Relaxed structures: Fm-3m GeTe(111) on I41/amd YVO4(100)

6 cells of GeTe(111) on 2 of YVO4(100), with [1-21] along [010]; the film is strained by −0.3% and −2.4% in the plane and +1.4% along its normal. The learned potential PET-MAD placed the film on the substrate, for up to three pairs of terminations. DFT then relaxed up to 6 Å on each side of the interface, with the rest of the substrate held and the rest of the film rigid, and the same atoms of each slab alone.

The interface (42 Ge, 96 O, 42 Te, 24 V and 24 Y atoms), relaxed in r2SCAN+rVV10:
228
Lattice="0 7.1039 0 -12.5675 0 0 0 0 60.48" pbc="T T F"
O -6.686 0.001 7.319
O -0.403 0.001 7.319
O -7.448 3.547 7.318
O -1.164 3.547 7.318
O -11.432 4.851 8.447
O -5.148 4.851 8.447
O -8.986 1.297 8.453
O -2.703 1.297 8.453
O -11.431 2.249 8.452
O -5.147 2.249 8.452
V -6.292 3.55 8.504
V -0.008 3.55 8.504
O -8.983 5.801 8.45
O -2.7 5.801 8.45
V -7.842 7.101 8.507
V -1.558 7.101 8.507
Y -9.385 3.549 8.643
Y -3.102 3.549 8.643
Y -11.033 7.101 8.643
Y -4.75 7.101 8.643
O -7.35 3.552 9.882
O -1.067 3.552 9.882
O -6.783 7.098 9.884
O -0.499 7.098 9.884
O -9.89 3.553 10.82
O -3.606 3.553 10.82
O -10.529 7.1 10.821
O -4.245 7.1 10.821
V -9.428 0 12.132
V -3.144 0 12.132
O -8.339 1.308 12.135
O -2.055 1.308 12.135
O -12.079 2.243 12.135
O -5.795 2.243 12.135
V -10.992 3.552 12.131
Y -7.84 3.552 12.106
V -4.708 3.552 12.131
Y -1.556 3.552 12.106
O -12.083 4.859 12.136
O -5.799 4.859 12.136
O -8.339 5.795 12.14
O -2.055 5.795 12.14
Y -6.295 7.103 12.108
Y -0.011 7.103 12.108
O -10.52 0 13.437
O -4.236 0 13.437
O -9.902 3.552 13.437
O -3.618 3.552 13.437
O -6.76 0 14.362
O -0.477 0 14.362
O -7.378 3.552 14.362
O -1.094 3.552 14.362
Y -10.996 0 15.675
V -7.855 0 15.675
Y -4.713 0 15.675
V -1.571 0 15.675
O -8.949 1.313 15.675
O -2.665 1.313 15.675
O -11.473 2.239 15.675
O -5.189 2.239 15.675
Y -9.426 3.552 15.675
V -6.284 3.552 15.675
Y -3.142 3.552 15.675
V 0 3.552 15.675
O -11.473 4.865 15.675
O -5.189 4.865 15.675
O -8.949 5.79 15.675
O -2.665 5.79 15.675
O -6.76 0 16.988
O -0.477 0 16.988
O -7.378 3.552 16.988
O -1.094 3.552 16.988
O -10.52 0 17.914
O -4.236 0 17.914
O -9.902 3.552 17.914
O -3.618 3.552 17.914
V -9.426 0 19.227
Y -6.284 0 19.227
V -3.142 0 19.227
Y 0 0 19.227
O -8.331 1.313 19.227
O -2.048 1.313 19.227
O -12.091 2.239 19.227
O -5.807 2.239 19.227
V -10.996 3.552 19.227
Y -7.855 3.552 19.227
V -4.713 3.552 19.227
Y -1.571 3.552 19.227
O -12.091 4.865 19.227
O -5.807 4.865 19.227
O -8.331 5.79 19.227
O -2.048 5.79 19.227
O -10.52 0 20.54
O -4.236 0 20.54
O -9.902 3.552 20.54
O -3.618 3.552 20.54
O -6.76 0 21.465
O -0.477 0 21.465
O -7.378 3.552 21.465
O -1.094 3.552 21.465
Y -10.998 0.003 22.763
V -7.856 0.003 22.767
Y -4.703 0.002 22.77
V -1.567 0.005 22.777
O -8.942 1.316 22.775
O -2.659 1.316 22.789
O -11.486 2.246 22.785
O -5.201 2.244 22.786
Y -9.441 3.557 22.786
V -6.29 3.556 22.775
Y -3.155 3.559 22.781
V -0.005 3.56 22.774
O -11.48 4.866 22.761
O -5.203 4.867 22.759
O -8.943 5.797 22.765
O -2.661 5.8 22.773
O -7.392 3.57 24.093
O -1.106 3.582 24.09
O -6.75 7.1 24.083
O -0.468 7.099 24.09
O -9.93 3.586 25.031
O -3.65 3.631 25.014
O -10.511 7.092 24.993
O -4.238 7.054 25.028
Y -6.273 0 26.243
O -2.05 1.347 26.248
Y -12.536 0.038 26.296
V -3.122 0.024 26.332
Y -7.871 3.553 26.275
Y -1.579 3.593 26.268
V -9.428 7.096 26.319
O -8.295 1.295 26.36
O -12.124 2.281 26.423
O -5.811 2.251 26.396
V -10.969 3.575 26.41
V -4.687 3.577 26.388
O -8.296 5.795 26.4
O -1.99 5.84 26.406
O -12.095 4.892 26.488
O -5.835 4.877 26.498
O -10.536 0.053 27.585
O -9.805 3.516 27.603
O -3.525 3.534 27.577
O -4.214 0.063 27.653
Ge -5.066 0.905 29.312
Ge -0.885 0.852 29.412
Ge -9.393 1.048 29.476
Te -2.974 2.15 30.6
Te -11.52 2.241 30.728
Te -0.966 5.617 30.716
Te -9.35 5.714 30.705
Te -5.169 5.684 30.679
Te -7.279 2.349 30.88
Ge -7.253 6.881 32.205
Ge -11.43 6.791 32.288
Ge -3.064 6.792 32.259
Ge -9.226 3.283 32.681
Ge -5.24 3.275 32.728
Ge -0.953 3.288 32.783
Te -11.487 4.543 34.243
Te -7.252 4.548 34.245
Te -3.065 4.542 34.23
Te -0.992 0.943 34.281
Te -9.379 0.959 34.277
Te -5.143 0.957 34.267
Ge -11.45 2.101 35.971
Ge -7.261 2.101 35.971
Ge -3.071 2.101 35.971
Ge -9.355 5.653 35.971
Ge -5.166 5.653 35.971
Ge -0.977 5.653 35.971
Te -9.355 3.285 37.71
Te -5.166 3.285 37.71
Te -0.977 3.285 37.71
Te -11.45 6.837 37.71
Te -7.261 6.837 37.71
Te -3.071 6.837 37.71
Ge -9.355 0.917 39.449
Ge -5.166 0.917 39.449
Ge -0.977 0.917 39.449
Ge -11.45 4.469 39.449
Ge -7.261 4.469 39.449
Ge -3.071 4.469 39.449
Te -11.45 2.101 41.188
Te -7.261 2.101 41.188
Te -3.071 2.101 41.188
Te -9.355 5.653 41.188
Te -5.166 5.653 41.188
Te -0.977 5.653 41.188
Ge -9.355 3.285 42.928
Ge -5.166 3.285 42.928
Ge -0.977 3.285 42.928
Ge -11.45 6.837 42.928
Ge -7.261 6.837 42.928
Ge -3.071 6.837 42.928
Te -9.355 0.917 44.667
Te -5.166 0.917 44.667
Te -0.977 0.917 44.667
Te -11.45 4.469 44.667
Te -7.261 4.469 44.667
Te -3.071 4.469 44.667
Ge -11.45 2.101 46.406
Ge -7.261 2.101 46.406
Ge -3.071 2.101 46.406
Ge -9.355 5.653 46.406
Ge -5.166 5.653 46.406
Ge -0.977 5.653 46.406
Te -9.354 3.22 48.113
Te -5.165 3.22 48.113
Te -0.976 3.22 48.113
Te -11.446 6.779 48.196
Te -7.257 6.779 48.196
Te -3.068 6.779 48.196
Ge -9.349 0.937 49.679
Ge -5.16 0.937 49.679
Ge -0.971 0.937 49.679
Ge -11.442 4.461 50.176
Ge -7.253 4.461 50.176
Ge -3.063 4.461 50.176
Te -11.436 1.973 51.738
Te -7.246 1.973 51.738
Te -3.057 1.973 51.738
Te -9.352 5.554 51.718
Te -5.163 5.554 51.718
Te -0.973 5.554 51.718
Ge -9.341 3.198 53.12
Ge -5.152 3.198 53.12
Ge -0.963 3.198 53.12

The strained slab of Fm-3m GeTe(111) alone (42 Ge and 42 Te atoms), relaxed in r2SCAN+rVV10:
84
Lattice="0 7.1039 0 -12.5675 0 0 0 0 38.4" pbc="T T F"
Ge -9.363 1.009 7.399
Ge -5.174 1.009 7.399
Ge -0.984 1.009 7.399
Te -11.457 2.268 8.729
Te -7.268 2.268 8.729
Te -3.079 2.268 8.729
Te -9.363 5.738 8.722
Te -5.174 5.738 8.722
Te -0.984 5.738 8.721
Ge -11.458 6.857 10.262
Ge -7.268 6.857 10.262
Ge -3.079 6.857 10.262
Ge -9.363 3.323 10.748
Ge -5.174 3.323 10.748
Ge -0.985 3.323 10.748
Te -11.457 4.566 12.22
Te -7.268 4.566 12.22
Te -3.079 4.566 12.22
Te -9.363 0.984 12.284
Te -5.174 0.984 12.283
Te -0.984 0.984 12.284
Ge -11.458 2.124 13.98
Ge -7.268 2.124 13.98
Ge -3.079 2.124 13.98
Ge -9.363 5.676 13.98
Ge -5.174 5.676 13.98
Ge -0.985 5.676 13.98
Te -9.363 3.308 15.719
Te -5.174 3.308 15.719
Te -0.985 3.308 15.719
Te -11.458 6.86 15.719
Te -7.268 6.86 15.719
Te -3.079 6.86 15.719
Ge -9.363 0.94 17.458
Ge -5.174 0.94 17.458
Ge -0.985 0.94 17.458
Ge -11.458 4.492 17.458
Ge -7.268 4.492 17.458
Ge -3.079 4.492 17.458
Te -11.458 2.124 19.197
Te -7.268 2.124 19.197
Te -3.079 2.124 19.197
Te -9.363 5.676 19.197
Te -5.174 5.676 19.197
Te -0.985 5.676 19.197
Ge -9.363 3.308 20.936
Ge -5.174 3.308 20.936
Ge -0.985 3.308 20.936
Ge -11.458 6.86 20.936
Ge -7.268 6.86 20.936
Ge -3.079 6.86 20.936
Te -9.363 0.94 22.676
Te -5.174 0.94 22.676
Te -0.985 0.94 22.676
Te -11.458 4.492 22.676
Te -7.268 4.492 22.676
Te -3.079 4.492 22.676
Ge -11.458 2.124 24.415
Ge -7.268 2.124 24.415
Ge -3.079 2.124 24.415
Ge -9.363 5.676 24.415
Ge -5.174 5.676 24.415
Ge -0.985 5.676 24.415
Te -9.362 3.243 26.122
Te -5.173 3.243 26.122
Te -0.984 3.243 26.122
Te -11.454 6.802 26.205
Te -7.265 6.802 26.205
Te -3.075 6.802 26.205
Ge -9.357 0.961 27.688
Ge -5.168 0.961 27.688
Ge -0.978 0.961 27.688
Ge -11.45 4.484 28.184
Ge -7.26 4.484 28.184
Ge -3.071 4.484 28.184
Te -11.443 1.996 29.747
Te -7.254 1.996 29.747
Te -3.065 1.996 29.747
Te -9.36 5.577 29.726
Te -5.17 5.577 29.726
Te -0.981 5.577 29.726
Ge -9.349 3.221 31.129
Ge -5.16 3.221 31.129
Ge -0.97 3.221 31.129
